Relaxed point defects in CoRu3 (P63/mmc)

Each is one defect in a periodic cell, named by the atoms that it adds and removes. Nearby atoms may have rearranged, and its site needn't be the most stable one. Unless it was free, the lattice is the bulk crystal's, which may come from another functional.

One Co vacancy (Co15Ru48, net moment 1.2 μB), relaxed in r2SCAN:
63
Lattice="2.6541 -4.5971 -8.3699 -2.6541 4.5971 -8.3699 5.3119 9.1963 0" pbc="T T T"
Ru 1.353 -0.791 -13.599
Co 2.657 1.531 -13.6
Ru -0.002 1.598 -13.628
Ru 1.268 3.797 -13.633
Ru 4.015 3.818 -13.602
Co 5.315 6.134 -13.592
Ru 2.66 6.165 -13.602
Ru 3.956 8.404 -13.602
Ru 1.358 0.784 -11.509
Ru 2.65 3.031 -11.522
Co 0.001 3.065 -11.513
Ru 1.296 5.377 -11.522
Ru 4.019 5.385 -11.509
Ru 5.322 7.631 -11.495
Co 2.653 7.661 -11.509
Ru 3.961 9.988 -11.522
Ru 2.652 -2.999 -9.389
Ru 1.383 -0.801 -9.389
Ru 3.922 -0.801 -9.384
Co 2.654 1.536 -9.418
Ru -0.008 1.567 -9.419
Ru 5.314 1.568 -9.415
Ru -1.301 3.806 -9.419
Ru 1.297 3.813 -9.422
Ru 4.009 3.813 -9.423
Ru 6.61 3.806 -9.416
Co 0.003 6.128 -9.418
Co 5.314 6.133 -9.408
Ru 2.652 6.163 -9.423
Ru 1.361 8.415 -9.415
Ru 3.947 8.418 -9.416
Co 2.661 10.731 -9.425
Ru 1.358 0.791 -7.324
Ru 3.955 0.79 -7.324
Ru 2.66 3.031 -7.324
Co -0.002 3.064 -7.324
Co 5.305 3.067 -7.324
Ru -1.291 5.378 -7.324
Ru 1.301 5.386 -7.324
Ru 4.014 5.382 -7.324
Ru 6.609 5.383 -7.324
Ru 0.008 7.627 -7.324
Ru 5.312 7.63 -7.324
Co 2.654 7.658 -7.324
Ru 1.365 9.982 -7.324
Ru 3.953 9.983 -7.324
Ru 2.66 12.223 -7.324
Ru 1.383 -0.801 -5.258
Co 2.654 1.536 -5.23
Ru -0.008 1.567 -5.229
Ru 1.297 3.813 -5.225
Ru 4.009 3.813 -5.225
Co 5.314 6.133 -5.239
Ru 2.652 6.163 -5.225
Ru 3.947 8.418 -5.232
Ru 5.322 7.631 -3.152
Ru 1.358 0.784 -3.139
Ru 2.65 3.031 -3.125
Co 0.001 3.065 -3.134
Ru 1.296 5.377 -3.125
Ru 4.019 5.385 -3.138
Co 2.653 7.661 -3.139
Ru 3.961 9.988 -3.125

One Ru vacancy (Co16Ru47, net moment 0.7 μB), relaxed in r2SCAN:
63
Lattice="2.6541 -4.5971 -8.3699 -2.6541 4.5971 -8.3699 5.3119 9.1963 0" pbc="T T T"
Ru 1.346 -0.745 -13.632
Ru 0.028 1.538 -13.632
Co 2.645 1.527 -13.576
Ru 1.297 3.792 -13.614
Ru 4.008 3.805 -13.598
Co 5.314 6.124 -13.6
Ru 2.651 6.163 -13.608
Ru 3.948 8.409 -13.61
Ru 1.362 0.787 -11.526
Ru 2.661 3.033 -11.499
Co 0 3.065 -11.509
Ru 1.303 5.385 -11.519
Ru 4.017 5.384 -11.509
Ru 5.332 7.633 -11.528
Co 2.652 7.661 -11.509
Ru 3.968 9.996 -11.528
Ru 2.682 -3.059 -9.385
Ru 1.355 -0.781 -9.421
Ru 3.951 -0.805 -9.404
Co 2.654 1.532 -9.416
Ru 0.002 1.564 -9.421
Ru 5.305 1.566 -9.409
Ru 1.278 3.824 -9.404
Ru 4.009 3.812 -9.409
Ru 6.602 3.812 -9.407
Ru -1.308 3.852 -9.385
Co -0.009 6.124 -9.441
Co 5.306 6.137 -9.418
Ru 2.645 6.166 -9.419
Ru 1.354 8.402 -9.419
Ru 3.953 8.412 -9.436
Co 2.66 10.721 -9.418
Co 2.634 -1.516 -7.324
Ru 1.36 0.785 -7.324
Ru 3.951 0.779 -7.324
Co 0.004 3.038 -7.324
Ru 2.65 3.032 -7.324
Co 5.306 3.063 -7.324
Ru 1.242 5.391 -7.324
Ru 4.003 5.398 -7.324
Ru 6.647 5.389 -7.324
Ru -0.019 7.574 -7.324
Ru 5.319 7.637 -7.324
Co 2.663 7.667 -7.324
Ru 1.368 9.962 -7.324
Ru 3.965 9.982 -7.324
Ru 2.682 12.256 -7.324
Ru 1.355 -0.781 -5.226
Co 2.654 1.532 -5.232
Ru 0.002 1.564 -5.226
Ru 1.278 3.824 -5.244
Ru 4.009 3.812 -5.238
Co 5.306 6.137 -5.23
Ru 2.645 6.166 -5.228
Ru 3.953 8.412 -5.211
Ru 1.362 0.787 -3.121
Ru 2.661 3.033 -3.149
Co 0 3.065 -3.139
Ru 1.303 5.385 -3.129
Ru 4.017 5.384 -3.139
Ru 5.332 7.633 -3.119
Co 2.652 7.661 -3.138
Ru 3.968 9.996 -3.119
